Relaxed crystal structures

BiAsTeSe2 (R3m), relaxed in optB88-vdW:
{"group": "R3m", "cell": {"a": 4.105, "c": 29.173}, "sites": [["Bi", "3a", 0, 0, 0], ["As", "3a", 0, 0, 0.208], ["Te", "3a", 0, 0, 0.8206], ["Se", "3a", 0, 0, 0.3899], ["Se", "3a", 0, 0, 0.6003]]}
